Relaxed crystal structures

AgAuI2Cl2 (C2/c), relaxed in r2SCAN+D4:
{"group": "C2/c", "cell": {"a": 13.316, "b": 4.455, "c": 13.445, "beta": 114.47}, "sites": [["Ag", "4e", 0, 0.4538, 0.25], ["Au", "4a", 0, 0, 0], ["I", "8f", 0.1421, 0.3535, 0.6551], ["Cl", "8f", 0.1104, 0.0344, 0.4049]]}

AgI (P4/nmm), relaxed in r2SCAN+D4:
{"group": "P4/nmm", "origin": 1, "cell": {"a": 4.43, "c": 6.479}, "sites": [["Ag", "2a", 0, 0, 0], ["I", "2c", 0, 0.5, 0.2873]]}

AgI (P-3m1), relaxed in r2SCAN+D4:
{"group": "P-3m1", "cell": {"a": 4.47, "c": 7.516}, "sites": [["Ag", "2d", "1/3", "2/3", 0.1034], ["I", "2d", "1/3", "2/3", 0.7218]]}

Ag3AuI4 (P-42m), relaxed in r2SCAN+D4:
{"group": "P-42m", "cell": {"a": 6.139, "c": 6.628}, "sites": [["Au", "1a", 0, 0, 0], ["Ag", "1d", 0.5, 0.5, 0], ["Ag", "2e", 0.5, 0, 0], ["I", "4n", 0.2493, 0.2493, 0.2894]]}

AgI (F-43m), relaxed in r2SCAN+D4:
{"group": "F-43m", "cell": {"a": 6.539}, "sites": [["Ag", "4a", 0, 0, 0], ["I", "4c", 0.25, 0.25, 0.25]]}

AgI (P63/mmc), relaxed in r2SCAN+D4:
{"group": "P6_3/mmc", "cell": {"a": 4.794, "c": 6.329}, "sites": [["Ag", "2b", 0, 0, 0.25], ["I", "2c", "1/3", "2/3", 0.25]]}

AgI (R3m), relaxed in r2SCAN+D4:
{"group": "R3m", "cell": {"a": 4.568, "c": 32.032}, "sites": [["Ag", "3a", 0, 0, 0.6922], ["Ag", "3a", 0, 0, 0.3067], ["Ag", "3a", 0, 0, 0.8077], ["I", "3a", 0, 0, 0.3971], ["I", "3a", 0, 0, 0.6033], ["I", "3a", 0, 0, 0.1675]]}

Ag3I2Cl (R3m), relaxed in r2SCAN+D4:
{"group": "R3m", "cell": {"a": 4.41, "c": 30.168}, "sites": [["Ag", "3a", 0, 0, 0.6917], ["Ag", "3a", 0, 0, 0.3079], ["Ag", "3a", 0, 0, 0.8358], ["I", "3a", 0, 0, 0.4028], ["I", "3a", 0, 0, 0.596], ["Cl", "3a", 0, 0, 0.1656]]}

AgI (P63/mmc), relaxed in r2SCAN+D4:
{"group": "P6_3/mmc", "cell": {"a": 4.851, "c": 19.398}, "sites": [["Ag", "2c", "1/3", "2/3", 0.25], ["Ag", "4e", 0, 0, 0.0792], ["I", "2b", 0, 0, 0.25], ["I", "4f", "1/3", "2/3", 0.0808]]}

AgI (P-6m2), relaxed in r2SCAN+D4:
{"group": "P-6m2", "cell": {"a": 4.802, "c": 11.128}, "sites": [["Ag", "1c", "1/3", "2/3", 0], ["Ag", "2g", 0, 0, 0.2789], ["I", "1a", 0, 0, 0], ["I", "2h", "1/3", "2/3", 0.3116]]}

AgI (Pc), relaxed in r2SCAN+D4:
{"group": "Pc", "cell": {"a": 10.628, "b": 4.462, "c": 8.695, "beta": 101.08}, "sites": [["Ag", "2a", 0, 0.571, 0], ["Ag", "2a", -0.0027, 0.0718, 0.2188], ["Ag", "2a", 0.4499, 0.2178, 0.6635], ["I", "2a", 0.1789, 0.0613, 0.0123], ["I", "2a", 0.8236, 0.5691, 0.2116], ["I", "2a", 0.5003, 0.2807, 0.3615]]}
